Relaxed point defects in MnFe6Co5 (Cmmm)

Each is one defect in a periodic cell, named by the atoms that it adds and removes. Nearby atoms may have rearranged, and its site needn't be the most stable one. Unless it was free, the lattice is the bulk crystal's, which may come from another functional.

One interstitial Cl atom (ClCo30Fe36Mn6, net moment 175.5 μB), relaxed in r2SCAN with the lattice free:
73
Lattice="6.0227 -6.0788 5.7655 6.0227 -6.0788 -5.7655 6.0812 6.1369 -5.7655" pbc="T T T"
Co 14.109 -1.97 -8.68
Co 10.074 -2.014 -8.619
Fe 10.082 -3.997 -7.201
Fe 14.126 -3.96 -7.244
Fe 8.052 -2.033 -7.219
Fe 12.108 -2.013 -7.23
Fe 10.093 0.059 -7.18
Fe 8.066 2.112 -7.206
Mn 10.083 -6.041 -5.772
Mn 6.156 -5.942 -5.772
Co 8.064 -4.03 -5.772
Co 12.12 -4.031 -5.772
Co 10.088 -1.976 -5.772
Mn 8.044 0.03 -5.772
Fe 10.093 0.059 -4.363
Fe 8.07 -6.064 -4.296
Fe 12.112 -6.044 -4.311
Fe 6.033 -3.974 -4.292
Fe 10.082 -3.997 -4.342
Fe 14.126 -3.96 -4.299
Fe 8.052 -2.033 -4.325
Fe 12.108 -2.013 -4.313
Fe 6.038 0.013 -4.284
Fe 8.066 2.112 -4.338
Fe 6.063 4.059 -4.31
Fe 16.135 -5.802 -3.928
Co 12.06 -8.079 -2.906
Co 10.077 -6.098 -2.941
Co 8.047 -4.046 -2.914
Co 12.103 -4.016 -2.904
Co 6.038 -2 -2.872
Co 10.074 -2.014 -2.925
Co 14.109 -1.97 -2.864
Co 8.04 0.037 -2.94
Co 6.08 2.063 -2.874
Co 6.085 -6.071 -2.834
Co 14.063 -6.041 -2.838
Co 4.016 -3.931 -2.792
Co 4.054 -0.019 -2.837
Fe 10.112 0.276 -1.85
Fe 10.072 -4.135 -1.597
Fe 12.056 -10.052 -1.486
Fe 10.047 -8.102 -1.487
Fe 8.076 -6.096 -1.494
Fe 12.061 -6.066 -1.494
Fe 8.029 -2.078 -1.508
Fe 12.085 -2.02 -1.469
Fe 2.047 0.015 -1.482
Fe 6.089 0.035 -1.467
Fe 6.044 -4.012 -1.447
Fe 4.028 -2 -1.413
Co 10.051 -10.039 -0.006
Co 8.038 -8.096 -0.006
Co 12.063 -8.064 -0.006
Mn 6.06 -6.094 -0.006
Mn 10.065 -6.078 -0.006
Co 8.01 -4.148 -0.006
Co 12.084 -4.068 -0.006
Co 4.018 -4.045 -0.006
Co 9.898 -2.578 -0.006
Co 1.992 -2.003 -0.006
Co 6.065 -1.991 -0.006
Cl 10.296 -0.641 -0.006
Mn 8.139 0.041 -0.006
Fe 6.044 -4.012 1.435
Fe 4.028 -2 1.4
Fe 10.047 -8.102 1.475
Fe 8.076 -6.096 1.482
Fe 8.029 -2.078 1.496
Fe 10.072 -4.135 1.584
Co 6.085 -6.071 2.821
Co 4.016 -3.931 2.78
Co 8.047 -4.046 2.901
